Relaxed structures: amorphous SiO2/HfO2 with an oxide layer of 75% Bi and 25% B

Each slab has the added oxide between SiO2 below and HfO2 above. Learned potentials melted, quenched and relaxed it. DFT then relaxed only its middle, for up to 12 steps.

A slab (B2Bi6Hf24O108Si24), relaxed in r2SCAN:
164
Lattice="10.5 0 0 0 10.5 0 0 0 29" pbc="T T F"
O 6.786 10.088 5.016
O 1.712 0.873 5.144
O 9.535 0.22 5.221
O 4.285 0.281 5.209
O 4.627 8.132 5.275
O 4.343 5.45 5.522
O 7.779 2.079 5.575
O 3.583 2.873 5.567
O 2.183 6.984 5.59
Si 5.308 9.598 5.626
Si 8.001 0.454 5.753
Si 3.167 1.306 5.776
O 9.868 6.897 5.9
Si 0.483 0.132 5.955
Si 3.774 6.914 5.987
O 8.024 4.979 6.167
O 0.832 9.074 6.229
Si 4.42 4.039 6.35
Si 0.841 7.464 6.378
Si 7.532 3.424 6.499
O 5.934 3.531 6.557
Si 8.569 6.41 6.789
O 7.524 7.674 7.031
O 5.565 9.463 7.223
O 7.997 10.326 7.283
O 0.487 0.898 7.402
O 3.092 1.121 7.382
O 3.866 6.94 7.631
Si 7.041 9.083 7.785
O 8.294 2.97 7.85
O 3.903 4.361 7.864
O 1.005 6.893 7.902
Si 1.804 0.98 8.347
O 9.058 6.115 8.3
Si 3.947 5.738 8.738
Si 10.371 6.757 9.056
O 1.741 10.067 9.152
O 5.46 5.667 9.341
O 1.703 2.195 9.401
Si 7.884 3.091 9.404
O 6.875 8.813 9.369
O 6.398 2.472 9.652
O 10.273 8.255 9.708
O 2.869 5.72 9.881
O 7.822 4.617 9.989
O 8.955 2.338 10.309
O 0.321 5.75 10.251
Si 0.683 9.498 10.251
O 3.945 2.857 10.535
Si 6.496 5.392 10.532
O 10.19 0.175 10.739
Si 6.13 8.253 10.732
Si 2.403 2.501 10.828
O 4.572 7.906 10.771
Si 5.473 2.73 10.96
Si 1.76 5.464 10.993
O 6.913 6.821 11.165
O 1.699 3.868 11.409
Si 9.37 1.317 11.509
O 1.588 9.141 11.54
O 5.878 4.234 11.569
O 2.37 1.236 11.8
O 6.387 9.366 11.877
O 5.687 1.547 12.027
O 8.12 0.683 12.267
O 1.994 6.334 12.301
Si 6.593 0.287 12.605
O 10.077 2.292 12.602
Si 2.11 10.316 12.59
Bi 9.67 4.301 12.668
Bi 3.76 7.494 12.881
O 3.437 9.683 13.229
O 0.86 0.128 13.55
O 7.964 4.259 14.149
O 6.366 0.185 14.17
O 4.73 5.646 14.398
Bi 5.662 3.773 14.532
O 10.206 4.449 14.707
B 8.886 4.472 15.181
O 3.859 2.202 15.266
O 2.945 7.316 15.272
Bi 0.275 0.137 15.525
Bi 4.914 0.168 15.702
O 1.961 9.431 15.694
B 1.926 8.061 15.793
O 1.467 1.795 16.421
Si 2.881 2.722 16.432
O 2.76 4.343 16.445
O 5.827 4.617 16.442
Hf 4.422 6.277 16.396
O 8.633 4.711 16.469
O 6.17 1.585 16.57
O 0.908 7.518 16.56
O 5.686 7.77 16.565
Bi 0.656 4.993 17.101
O 3.283 2.304 17.978
Hf 7.12 4.676 17.99
O 3.067 6.908 17.968
O 0.188 10.104 18.017
O 5.376 10.024 18.087
O 8.163 2.776 18.159
O 7.996 6.645 18.193
O 7.865 9.953 18.226
Hf 6.571 8.251 18.328
O 2.632 9.967 18.383
Hf 6.655 1.268 18.473
O 5.503 5.993 18.54
Hf 1.411 8.261 18.487
Hf 1.442 1.21 18.596
O 0.492 3.226 18.597
O 0.456 6.204 18.865
O 5.845 3.34 18.955
Hf 9.346 2.853 19.739
Hf 3.985 6.534 19.723
Hf 4.123 9.953 19.728
Hf 9.274 10.01 19.68
Hf 4.123 2.886 19.784
Hf 9.232 6.667 19.778
O 5.243 8.223 19.862
O 10.464 8.371 19.891
O 5.246 1.14 19.994
O 0.011 1.156 20.014
O 8.367 4.732 20.053
O 8.012 1.228 20.219
O 2.716 1.29 20.239
O 3.187 4.689 20.17
O 2.694 8.166 20.224
O 7.966 8.278 20.227
O 3.961 2.981 21.885
O 9.211 2.977 21.881
O 3.961 6.48 21.883
O 9.21 6.476 21.882
O 3.961 9.978 21.884
O 9.21 9.976 21.882
O 1.432 2.977 22.08
O 6.683 2.976 22.079
O 1.433 6.479 22.078
O 6.681 6.476 22.077
O 1.432 9.979 22.079
O 6.681 9.977 22.077
Hf 2.545 1.228 22.368
Hf 7.795 1.227 22.364
Hf 2.545 4.73 22.368
Hf 7.796 4.727 22.364
Hf 2.546 8.229 22.367
Hf 7.795 8.227 22.364
Hf 5.21 2.977 23.469
Hf 10.458 2.976 23.468
Hf 5.209 6.476 23.468
Hf 10.458 6.476 23.467
Hf 5.209 9.976 23.468
Hf 10.459 9.976 23.468
O 3.911 1.23 23.842
O 9.161 1.23 23.839
O 3.911 4.734 23.843
O 9.161 4.729 23.84
O 3.912 8.23 23.843
O 9.161 8.228 23.839
O 1.103 1.226 23.892
O 6.354 1.227 23.89
O 1.102 4.727 23.89
O 6.354 4.726 23.89
O 1.103 8.227 23.891
O 6.354 8.226 23.887

A slab (B2Bi6Hf24O108Si24), relaxed in r2SCAN:
164
Lattice="10.5 0 0 0 10.5 0 0 0 29" pbc="T T F"
O 10.209 9.089 5.138
O 7.659 10.104 5.128
O 9.969 1.146 5.226
O 5.818 1.536 5.243
O 5.078 9.391 5.203
O 4.571 6.675 5.319
O 2.568 8.235 5.338
O 1.618 2.688 5.489
Si 6.171 0 5.704
O 4.926 4.071 5.69
O 2.42 5.132 5.73
Si 9.177 10.267 5.659
Si 4.148 8.184 5.793
O 7.561 3.459 5.878
Si 1.2 8.951 5.852
O 1.77 10.483 5.864
Si 0.911 1.338 5.995
Si 6.017 2.934 6.082
Si 4.015 5.354 6.107
Si 1.333 4.062 6.323
O 10.188 4.301 6.33
Si 8.727 3.839 6.967
O 0.701 8.116 7.157
O 6.209 0.022 7.334
O 9.097 10.41 7.299
O 4.386 8.223 7.415
O 0.667 1.459 7.594
O 5.759 2.565 7.653
O 4.184 5.686 7.716
O 1.819 3.884 7.845
O 8.077 5.046 7.828
O 8.884 2.545 7.94
Si 9.695 1.157 8.185
Si 5.887 1.155 8.444
Si 4.749 7.035 8.476
O 1.596 6.322 8.75
O 6.361 6.863 8.686
Si 0.97 7.788 8.691
Si 7.144 5.497 9.085
O 2.13 8.976 9.075
O 4.525 0.168 9.183
Si 1.747 4.784 9.211
O 5.941 4.538 9.65
O 9.474 0.889 9.735
O 6.895 1.34 9.686
Si 3.609 9.354 9.726
O 4.277 7.807 9.803
O 10.267 7.946 9.753
O 3.139 4.645 10.016
O 0.373 4.46 10.057
O 8.31 5.687 10.23
Si 8.266 1.612 10.563
O 8.628 3.188 10.652
Si 4.638 4.397 10.655
Si 9.435 4.569 10.819
O 4.566 2.837 11.13
Si 10.496 8.402 11.315
O 3.404 9.512 11.357
O 0.281 9.976 11.386
O 2.165 1.693 11.748
O 1.398 7.701 11.84
O 4.887 5.447 11.858
O 8.163 1.044 12.049
O 9.219 8.021 12.222
Si 3.482 2.438 12.317
O 9.541 5.079 12.347
Si 2.604 8.614 12.468
Bi 7.956 6.467 12.67
Bi 0.747 0.725 12.911
Bi 6.263 0.413 12.963
O 3.073 3.805 13.068
O 3.577 7.585 13.315
O 4.307 1.526 13.385
O 2.047 9.655 13.597
Hf 4.048 5.425 13.7
O 6.213 8.817 13.886
O 5.574 4.221 14.402
O 6.644 1.417 14.797
O 7.944 7.024 14.856
O 2.237 5.318 14.998
Hf 4.367 8.354 15.121
Si 7.3 8.524 15.128
O 8.275 9.797 15.174
B 1.592 4.101 15.337
O 5.035 6.417 15.265
O 0.203 4.198 15.367
Bi 4.764 2.505 15.473
B 9.539 3.446 15.538
O 8.38 4.164 15.483
O 9.546 2.067 15.728
O 2.279 3.005 15.675
O 4.305 10.279 15.818
Bi 1.041 6.955 15.935
Hf 6.752 5.182 15.969
O 2.799 7.958 16.156
O 6.183 8.343 16.338
Hf 7.83 0.958 16.419
Bi 1.293 0.96 16.499
O 6.054 3.774 17.1
Si 4.523 0.146 17.394
O 5.82 1.177 17.384
O 0.664 9.701 17.52
O 3.162 1.025 17.742
O 1.304 6.033 17.726
O 7.82 9.929 17.66
O 7.265 6.233 17.758
O 8.229 2.281 18.099
O 0.799 2.316 18.17
Hf 5.672 7.607 18.268
O 4.752 9.381 18.35
O 4.205 6.411 18.623
Hf 6.273 2.722 19.008
O 4.346 2.938 19.079
O 9.569 4.543 19.328
Hf 2.407 6.081 19.301
Hf 2.566 2.346 19.405
Hf 9.719 2.533 19.383
Hf 0.516 9.413 19.442
Hf 8.354 6.029 19.514
O 9.37 8.08 19.456
Hf 7.928 9.728 19.536
O 9.551 0.425 19.673
O 1.912 4.205 19.941
O 7.005 4.392 19.924
O 1.719 7.831 19.95
O 6.839 7.834 19.878
O 1.724 0.629 20.024
O 6.817 0.896 19.973
O 0.167 2.537 21.598
O 5.418 2.539 21.602
O 0.172 6.04 21.6
O 5.421 6.037 21.601
O 0.17 9.541 21.601
O 5.421 9.54 21.602
O 2.696 2.539 21.8
O 7.946 2.538 21.797
O 2.699 6.037 21.799
O 7.949 6.038 21.795
O 2.699 9.539 21.798
O 7.947 9.539 21.805
Hf 1.585 0.787 22.083
Hf 6.835 0.788 22.087
Hf 1.585 4.288 22.085
Hf 6.834 4.288 22.084
Hf 1.587 7.788 22.084
Hf 6.836 7.788 22.086
Hf 4.17 2.538 23.189
Hf 9.422 2.537 23.185
Hf 4.173 6.037 23.188
Hf 9.421 6.037 23.186
Hf 4.172 9.538 23.187
Hf 9.425 9.537 23.189
O 0.22 0.789 23.558
O 3.027 0.788 23.611
O 5.469 0.79 23.56
O 8.279 0.79 23.613
O 0.217 4.288 23.555
O 3.026 4.289 23.613
O 5.468 4.287 23.558
O 8.277 4.288 23.608
O 0.219 7.789 23.557
O 3.029 7.789 23.61
O 5.469 7.786 23.558
O 8.278 7.785 23.612

A slab (B2Bi6Hf24O108Si24), relaxed in r2SCAN:
164
Lattice="10.5 0 0 0 10.5 0 0 0 30" pbc="T T F"
O 7.376 3.233 5.34
O 6.539 0.26 5.748
Si 7.037 1.801 6.125
O 9.09 5.178 6.24
O 6.461 5.6 6.294
Si 7.638 4.477 6.381
O 8.537 1.467 6.653
O 10.352 9.984 6.71
O 4.227 7.091 6.754
O 6.605 8.215 6.813
O 0.634 2.072 6.933
O 5.668 2.308 6.865
O 10.481 7.232 6.968
Si 6.073 9.755 6.965
Si 5.798 6.813 7.123
O 4.453 9.65 7.102
Si 9.944 0.983 7.239
O 2.06 8.692 7.235
O 3.15 3.108 7.33
O 0.946 4.693 7.342
Si 10.15 5.696 7.365
Si 0.469 8.68 7.485
Si 3.575 8.362 7.572
Si 1.544 3.213 7.671
O 7.687 3.846 7.879
Si 4.573 2.698 7.991
O 6.627 10.364 8.38
O 5.784 6.479 8.73
O 9.738 0.863 8.84
O 4.537 1.378 8.947
O 5.279 3.87 8.905
O 9.519 5.755 8.859
O 0.088 8.867 9.067
O 3.736 7.984 9.161
O 1.504 2.949 9.259
Si 6.876 3.673 9.263
Si 5.978 0.838 9.512
O 6.966 2.12 9.708
O 3.313 5.365 9.716
Si 4.446 6.574 9.669
Si 10.26 10.241 9.854
O 7.616 4.708 10.283
O 1.045 0.576 10.44
Si 8.945 5.686 10.364
Si 0.869 2.236 10.609
O 9.159 9.743 10.872
O 5.804 0.147 10.977
O 8.475 7.128 10.962
O 9.855 2.435 11.152
O 10.242 5.284 11.257
O 4.763 6.336 11.272
Si 3.6 5.123 11.352
Bi 3.108 9.9 11.617
O 1.804 2.732 11.779
Si 8.651 8.505 11.797
O 1.017 7.58 11.891
O 4.154 3.75 12.032
O 7.858 1.166 12.239
O 2.267 5.414 12.161
Si 0.787 6 12.282
O 7.229 8.986 12.324
Si 6.728 0.036 12.376
O 3.679 1.148 12.592
Si 8.951 2.332 12.551
B 0.555 8.643 12.648
O 8.218 3.759 12.723
Si 3.093 2.635 12.751
O 1.287 9.747 12.848
O 4.277 8.852 12.947
O 9.716 8.527 13.034
O 6.162 0.167 13.85
Bi 6.851 4.795 13.84
O 0.29 5.753 13.779
O 9.755 1.997 13.905
O 2.597 3.002 14.228
B 3.726 8.752 14.192
O 8.236 6.276 14.43
O 2.71 7.886 14.406
Si 9.762 6.079 14.984
Si 5.353 0.26 15.246
O 4.177 9.591 15.227
Bi 0.54 0.973 15.271
O 4.835 1.767 15.293
O 7.167 3.628 15.495
O 10.224 7.481 15.686
O 9.79 4.929 16.114
Bi 3.551 3.059 16.198
Bi 1.774 8.134 16.279
Bi 8.155 8.699 16.371
O 9.66 10.149 16.496
O 6.33 10.482 16.514
Hf 8.624 3.421 16.745
O 2.32 1.444 16.831
O 2.762 6.422 16.766
O 10.148 2.083 16.857
O 7.838 1.984 18.15
O 8.426 7.433 18.097
O 4.549 1.957 18.294
Hf 9.594 0.631 18.438
O 8.299 4.56 18.357
O 4.193 4.66 18.411
O 7.916 9.891 18.436
O 0.908 4.703 18.523
O 0.836 7.324 18.468
O 4.455 9.868 18.483
O 1.002 10.224 18.518
Hf 6.179 0.68 18.607
Hf 2.866 0.673 18.654
Hf 2.619 5.858 18.66
Hf 9.743 6.05 18.832
O 9.858 2.201 19.741
O 2.951 7.476 19.816
O 2.537 2.223 19.855
Hf 4.542 3.443 19.91
O 6.193 7.5 19.858
Hf 7.847 3.381 19.978
Hf 7.919 8.481 19.966
Hf 0.932 8.721 19.977
O 6.238 2.129 20.095
Hf 0.926 3.426 20.076
Hf 4.596 8.594 20.06
O 9.704 9.959 20.326
O 6.24 4.587 20.45
O 9.657 7.389 20.352
O 6.253 10.015 20.413
O 2.68 4.703 20.507
O 9.682 4.713 20.491
O 2.682 9.96 20.458
O 0.962 3.554 22.106
O 4.456 3.555 22.105
O 7.959 3.56 22.1
O 0.957 8.806 22.103
O 4.465 8.807 22.101
O 7.955 8.808 22.103
O 0.958 0.831 22.303
O 4.462 0.831 22.296
O 7.96 0.836 22.287
O 0.962 6.08 22.298
O 4.459 6.082 22.294
O 7.959 6.083 22.296
Hf 2.71 4.966 22.59
Hf 6.208 4.967 22.585
Hf 9.709 4.969 22.586
Hf 2.709 10.218 22.586
Hf 6.211 10.215 22.585
Hf 9.707 10.218 22.587
Hf 0.959 2.304 23.69
Hf 4.461 2.3 23.688
Hf 7.959 2.302 23.682
Hf 0.959 7.552 23.686
Hf 4.461 7.552 23.685
Hf 7.958 7.552 23.687
O 2.711 1.153 24.113
O 6.214 1.151 24.11
O 9.704 1.154 24.113
O 2.709 3.594 24.064
O 6.208 3.593 24.056
O 9.707 3.595 24.057
O 2.711 6.404 24.114
O 6.208 6.402 24.113
O 9.709 6.404 24.112
O 2.709 8.845 24.055
O 6.208 8.844 24.061
O 9.704 8.845 24.058

A slab (B2Bi6Hf24O108Si24), relaxed in r2SCAN:
164
Lattice="10.5 0 0 0 10.5 0 0 0 30" pbc="T T F"
O 6.931 1.698 5.438
O 6.355 4.455 5.668
O 7.755 9.486 5.662
O 8.863 3.273 5.787
O 6.727 7.056 5.937
O 9.401 7.14 6.025
Si 7.271 3.165 6.082
Si 6.895 0.259 6.24
O 5.298 10.439 6.242
O 0.881 2.665 6.275
Si 8.002 7.991 6.324
O 4.234 6.1 6.352
Si 5.842 5.8 6.483
O 1.516 6.285 6.491
O 3.029 1.208 6.86
Si 10.006 3.238 6.924
O 3.01 3.944 6.882
Si 10.464 6.344 7.031
Si 2.876 5.554 7.076
Si 2.219 2.569 7.194
Si 4.367 0.51 7.445
O 10.113 4.796 7.37
O 7.133 3.147 7.695
O 7.339 0.576 7.798
O 8.03 8.326 7.909
O 6.109 5.636 8.07
O 9.803 2.257 8.243
O 5.075 1.674 8.348
O 4.183 9.731 8.408
O 10.271 7.116 8.455
Si 6.678 1.872 8.565
O 2.779 5.827 8.676
O 1.797 2.549 8.774
Si 8.895 7.682 9.114
Si 0.358 2.606 9.474
Si 6.223 6.414 9.518
O 5.51 7.87 9.551
O 7.838 6.603 9.779
Si 4.383 9.004 9.787
O 0.556 4.176 9.983
Si 1.91 5.152 9.954
O 7.133 2.124 10.1
O 2.899 8.447 10.066
O 9.451 8.616 10.295
O 0.141 1.536 10.637
O 5.476 5.614 10.721
O 1.257 6.452 10.677
O 3.07 4.553 10.914
O 4.793 10.117 10.857
Si 2.212 7.635 11.251
Si 4.177 5.475 11.693
Si 7.182 2.329 11.752
Si 10.011 8.62 11.819
O 3.465 6.934 12.02
O 1.165 8.615 11.997
Si 10.06 1.118 12.105
Si 4.797 0.316 12.313
O 6.117 1.244 12.313
O 8.722 1.997 12.288
O 6.942 3.822 12.278
O 9.599 10.09 12.329
O 3.433 1.208 12.607
Bi 9.894 5.298 12.675
O 9.476 7.41 12.726
O 0.773 1.35 13.157
O 4.465 4.913 13.181
O 1.24 5.559 13.449
O 4.825 9.627 13.378
Si 2.294 1.191 13.773
Bi 6.381 4.574 14.291
O 6.393 2.555 14.626
O 9.007 4.992 14.6
O 2.401 2.559 14.703
O 2.489 10.416 14.746
Bi 2.878 5.524 14.888
Bi 0.58 8.381 15.094
O 8.816 8.922 15.155
Hf 4.232 9.261 15.206
O 2.926 7.738 15.26
O 6.074 8.303 15.426
B 6.334 1.556 15.477
O 5.248 0.71 15.684
B 1.596 2.847 15.769
Si 7.6 8.197 15.927
O 0.225 6.56 16.018
O 4.706 4.62 16.142
Si 9.349 5.681 16.056
O 0.493 2.191 16.209
O 8.03 6.658 16.308
O 7.351 1.263 16.405
Bi 9.586 0.578 16.541
O 1.895 3.939 16.558
O 9.575 4.564 17.187
O 0.385 9.221 17.177
O 7.535 9.116 17.358
O 4.361 9.505 17.422
Hf 6.026 0.177 17.562
Bi 3.871 3.718 17.923
Hf 0.4 3.444 18.221
O 9.595 1.649 18.441
O 5.425 1.83 18.5
O 2.041 2.046 18.662
O 2.327 7.345 18.777
O 9.249 7.19 18.903
O 1.846 4.657 19.033
Hf 0.517 8.382 19.006
O 5.78 7.783 19.135
Hf 3.836 8.695 19.224
Hf 7.764 8.552 19.324
O 6.997 10.452 19.503
O 1.916 9.687 19.695
O 4.276 5.131 19.754
O 9.986 4.114 19.916
O 9.511 9.636 19.858
O 7.308 5.051 20.065
O 4.296 10.353 20.207
Hf 2.38 1.069 20.298
Hf 9.218 1.086 20.333
Hf 2.391 5.991 20.319
Hf 5.698 1.342 20.433
Hf 9.128 5.75 20.399
Hf 5.79 6.195 20.433
O 0.567 7.018 20.778
O 0.511 1.727 20.922
O 7.548 2.079 20.942
O 3.966 2.277 20.942
O 3.922 7.402 20.928
O 7.56 7.447 20.988
O 2.256 0.849 22.564
O 9.254 0.844 22.561
O 5.758 0.85 22.564
O 2.25 6.098 22.562
O 5.756 6.101 22.559
O 9.259 6.093 22.56
O 2.256 3.375 22.753
O 5.756 3.376 22.75
O 9.256 3.37 22.756
O 2.256 8.625 22.753
O 5.755 8.627 22.751
O 9.257 8.621 22.753
Hf 0.506 2.256 23.045
Hf 4.006 2.259 23.045
Hf 7.505 2.257 23.046
Hf 0.505 7.504 23.046
Hf 4.004 7.51 23.043
Hf 7.505 7.508 23.041
Hf 2.255 4.842 24.144
Hf 5.756 4.843 24.141
Hf 9.256 4.841 24.144
Hf 2.256 10.092 24.146
Hf 5.757 10.093 24.144
Hf 9.256 10.09 24.144
O 0.504 0.881 24.516
O 4.006 0.884 24.516
O 7.506 0.883 24.52
O 0.503 6.132 24.521
O 4.004 6.134 24.512
O 7.505 6.135 24.512
O 0.507 3.691 24.571
O 4.006 3.693 24.57
O 7.503 3.694 24.571
O 0.506 8.941 24.572
O 4.007 8.942 24.572
O 7.505 8.942 24.568

A slab (B2Bi6Hf24O108Si24), relaxed in r2SCAN:
164
Lattice="10.5 0 0 0 10.5 0 0 0 30" pbc="T T F"
O 0.493 5.216 5.404
O 2.573 7.153 5.592
O 10.473 7.84 5.847
O 10.097 2.412 6.007
Si 1.056 6.641 6.029
O 5.292 7.533 6.111
O 3.752 9.564 6.144
O 7.954 8.522 6.257
Si 0.107 3.94 6.396
Si 3.743 7.962 6.444
O 7.368 5.939 6.471
O 5.491 1.182 6.61
Si 6.806 7.455 6.727
O 10.063 10.273 6.734
Si 9.496 8.738 6.799
O 2.925 1.389 6.883
Si 4.159 0.345 7.036
O 8.011 1.134 7.144
Si 9.605 1.288 7.116
O 1.523 3.655 7.1
O 6.892 3.44 7.264
O 9.396 4.462 7.333
Si 6.64 1.864 7.541
Si 7.82 4.749 7.497
O 1.114 6.364 7.621
Si 2.595 2.684 7.773
O 3.295 7.754 8.008
O 3.906 3.559 8.092
O 6.683 7.696 8.339
O 9.544 8.254 8.36
O 10.08 1.79 8.61
O 5.128 5.672 8.56
O 4.412 10.347 8.572
Si 2.109 6.927 8.753
O 7.615 5.301 9.015
O 6.284 1.548 9.107
O 2.072 2.208 9.209
Si 4.027 4.717 9.213
Si 6.416 6.373 9.223
O 2.72 5.642 9.532
O 0.729 10.215 9.515
Si 0.746 1.34 9.64
Si 10.375 8.832 9.648
Si 5.403 0.392 9.803
O 1.127 7.742 9.819
O 4.457 3.941 10.539
O 6.468 9.831 10.47
O 9.175 8.993 10.75
O 6.243 6.626 10.779
O 4.46 1.167 10.865
O 0.479 1.745 11.166
Si 4.308 2.658 11.532
Si 7.729 9.452 11.486
Bi 10.333 5.778 11.976
O 2.775 2.752 12.081
Si 6.946 6.614 12.26
O 8.036 0.246 12.391
Si 1.212 2.535 12.378
O 8.273 5.675 12.351
O 7.325 8.197 12.433
O 5.515 2.831 12.562
O 0.406 3.879 12.747
O 5.886 5.981 13.302
O 0.33 6.608 13.743
O 1.024 1.621 13.752
Si 8.023 0.749 13.949
O 8.638 2.255 14.094
Bi 6.189 4.029 14.088
B 2.002 0.626 14.277
O 6.458 0.818 14.447
O 3.266 1.195 14.384
O 1.606 9.918 14.563
O 4.138 3.921 14.746
O 8.834 10.22 14.88
Si 3.6 2.493 15.345
Bi 10.303 2.935 15.271
Bi 1.246 7.676 15.278
O 3.853 7.938 15.779
Si 5.932 0.749 15.992
O 2.205 2.752 16.124
O 5.126 9.874 16.215
O 4.861 1.968 16.262
O 9.827 7.982 16.394
B 4.003 9.139 16.468
O 2.011 5.814 16.636
O 10.246 1.411 16.658
Bi 4.063 6.026 16.658
O 7.806 5.832 16.776
Hf 9.23 10.2 16.817
O 7.26 1.066 16.895
Si 8.466 7.278 17.017
O 7.581 8.661 17.062
O 3.051 9.506 17.389
Bi 1.977 2.011 18.207
O 0.435 9.959 18.435
O 3.307 3.794 18.49
O 8.484 3.446 18.621
O 3.382 6.915 18.578
O 8.496 -0.001 18.746
O 6.005 3.552 18.709
O 0.681 3.688 18.652
O 8.648 7.118 18.667
O 0.798 7.012 18.822
O 6.074 7.01 18.795
Hf 7.344 5.18 18.892
Hf 1.957 8.657 18.902
O 5.961 10.469 18.902
Hf 7.249 1.789 18.981
Hf 1.973 5.287 19.027
Hf 7.213 8.809 19.164
O 3.545 1.68 19.974
Hf 9.857 3.437 20.215
Hf 4.591 3.529 20.164
O 3.47 8.911 20.206
Hf 9.954 0.009 20.251
Hf 4.681 6.969 20.26
Hf 9.905 7.024 20.314
Hf 4.639 0.077 20.354
O 8.733 5.271 20.367
O 8.677 1.732 20.453
O 3.442 5.283 20.509
O 0.684 1.706 20.614
O 8.715 8.755 20.557
O 5.99 1.826 20.709
O 0.742 5.259 20.717
O 5.999 5.257 20.651
O 0.797 8.791 20.726
O 5.945 8.699 20.78
O 4.847 0.01 22.382
O 10.097 0.007 22.378
O 4.847 3.514 22.384
O 10.098 3.508 22.374
O 4.846 7.01 22.384
O 10.096 7.008 22.375
O 2.127 0.006 22.581
O 7.376 0.006 22.568
O 2.128 3.505 22.578
O 7.377 3.506 22.569
O 2.127 7.008 22.579
O 7.373 7.004 22.576
Hf 1.014 1.756 22.863
Hf 6.262 1.756 22.859
Hf 1.014 5.256 22.86
Hf 6.26 5.254 22.867
Hf 1.013 8.756 22.863
Hf 6.262 8.756 22.862
Hf 3.601 0.006 23.969
Hf 8.848 0.004 23.96
Hf 3.599 3.506 23.97
Hf 8.85 3.504 23.959
Hf 3.599 7.006 23.971
Hf 8.851 7.003 23.961
O 4.897 1.76 24.336
O 10.145 1.759 24.334
O 4.896 5.257 24.346
O 10.146 5.254 24.331
O 4.898 8.759 24.34
O 10.146 8.753 24.334
O 2.454 1.757 24.395
O 7.703 1.754 24.383
O 2.454 5.257 24.39
O 7.704 5.252 24.389
O 2.455 8.757 24.394
O 7.705 8.757 24.384

A slab (B2Bi6Hf24O108Si24), relaxed in r2SCAN:
164
Lattice="10.5 0 0 0 10.5 0 0 0 29" pbc="T T F"
O 1.396 0.926 5.028
O 4.021 1.155 5.07
O 2.792 8.955 5.075
O 6.609 2.054 5.224
O 0.823 3.657 5.334
Si 2.76 0.124 5.489
O 9.337 1.757 5.476
O 4.261 6.503 5.525
O 4.731 3.863 5.598
Si 0.438 2.083 5.718
Si 5.057 2.26 5.756
O 1.676 6.366 5.923
Si 2.963 7.455 5.906
O 9.622 5.495 6.135
Si 7.914 2.068 6.229
Si 0.707 5.04 6.272
Si 5.08 5.308 6.324
O 6.716 5.609 6.336
O 8.079 3.522 6.933
Si 8.201 5.135 6.905
O 2.84 0.066 7.108
O 0.707 1.94 7.3
O 7.493 1.018 7.419
O 5.08 1.998 7.369
O 3.342 8.028 7.383
O 5.368 9.921 7.682
O 1.086 4.467 7.784
O 4.499 5.243 7.853
Si 3.788 9.513 7.876
Si 6.01 0.874 8.098
O 8.447 5.785 8.362
Si 0.792 3.009 8.503
O 9.918 2.555 9.305
Si 4.394 5.66 9.425
O 3.442 9.938 9.41
O 2.001 2.616 9.462
O 6.041 1.143 9.69
Si 9.234 6.067 9.782
O 2.9 5.149 9.857
O 0.334 5.693 9.942
O 4.446 7.147 10.055
O 9.117 7.665 10.066
O 5.601 4.839 10.173
O 9.239 10.315 10.401
Si 9.547 1.446 10.481
Si 1.639 5.299 10.821
O 8.579 5.085 10.874
Si 3.26 10.41 10.917
O 8.163 2.072 11.018
Si 1.751 2.361 11.04
Si 6.608 1.694 11.106
Si 9.125 8.849 11.181
O 0.402 1.527 11.383
O 3.057 1.465 11.393
O 1.961 9.647 11.446
O 1.503 3.853 11.643
O 5.76 2.875 11.774
Si 5.656 4.489 11.766
O 4.51 9.851 11.76
O 1.838 6.303 12.093
O 7.794 8.625 12.09
O 6.497 0.554 12.24
Bi 3.921 7.138 12.223
O 10.33 8.667 12.245
Si 8.504 4.962 12.499
O 4.336 5.07 12.472
B 5.603 10.092 12.516
O 6.886 5.061 12.68
Si 1.135 9.415 12.815
O 9.477 6.128 13.126
O 9.096 3.637 13.226
O 5.821 9.289 13.591
O 2.193 8.527 13.687
Si 7.414 8.753 13.696
O 0.711 0.108 13.803
Bi 0.638 5.203 13.947
O 8.318 9.905 14.363
O 7.254 7.363 14.469
O 3.842 6.972 14.794
Bi 8.077 2.543 14.92
Si 2.438 7.747 15.124
O 1.156 6.765 15.242
Bi 10.076 10.106 15.505
O 9.687 1.564 15.748
Bi 5.716 6.977 15.929
O 9.071 4.069 16.1
Bi 4.771 0.32 16.196
O 2.603 8.77 16.345
O 6.2 1.81 16.532
O 6.019 9.084 16.46
O 6.781 4.584 16.627
B 8.117 4.707 16.865
O 4.086 2.164 17.998
O 8.611 5.244 18.016
Hf 5.914 3.247 18.075
O 0.998 2.295 18.187
O 4.325 4.691 18.184
O 4.531 7.537 18.155
O 7.912 7.67 18.227
O 0.842 10.039 18.235
O 4.387 10.111 18.192
O 1.034 4.796 18.25
O 0.806 7.58 18.251
O 8 10.18 18.342
O 7.954 2.681 18.355
Hf 2.576 8.68 18.436
Hf 9.835 3.491 18.533
Hf 6.246 8.825 18.609
Hf 2.625 3.5 18.672
Hf 9.65 8.754 18.733
Hf 0.927 0.886 19.739
Hf 7.89 1.09 19.74
Hf 4.5 6.109 19.683
Hf 0.918 6.161 19.74
Hf 4.323 0.914 19.784
O 6.011 2.043 19.753
Hf 7.903 6.173 19.755
O 2.706 7.23 19.861
O 9.726 2.026 19.973
O 6.289 4.778 19.951
O 6.192 7.322 20.034
O 2.657 2.068 20.127
O 9.643 7.289 20.117
O 2.674 9.977 20.131
O 9.711 4.719 20.193
O 2.71 4.766 20.241
O 6.124 10.071 20.207
O 9.726 10.024 20.269
O 0.937 0.659 21.866
O 4.447 0.659 21.868
O 7.937 0.66 21.868
O 0.941 5.91 21.865
O 4.445 5.908 21.867
O 7.939 5.91 21.867
O 0.941 3.379 22.055
O 4.443 3.378 22.057
O 7.945 3.38 22.058
O 0.937 8.631 22.069
O 4.441 8.63 22.066
O 7.935 8.629 22.067
Hf 2.693 4.493 22.343
Hf 6.194 4.496 22.343
Hf 9.693 4.494 22.345
Hf 2.689 9.741 22.35
Hf 6.189 9.746 22.355
Hf 9.686 9.743 22.352
Hf 0.939 1.907 23.449
Hf 4.441 1.907 23.45
Hf 7.941 1.908 23.452
Hf 0.938 7.153 23.455
Hf 4.439 7.154 23.455
Hf 7.936 7.154 23.456
O 2.689 0.608 23.822
O 6.19 0.611 23.831
O 9.687 0.608 23.825
O 2.689 5.854 23.821
O 6.19 5.856 23.825
O 9.69 5.856 23.823
O 2.69 3.049 23.868
O 6.192 3.054 23.87
O 9.694 3.052 23.874
O 2.689 8.297 23.878
O 6.186 8.301 23.884
O 9.685 8.298 23.879
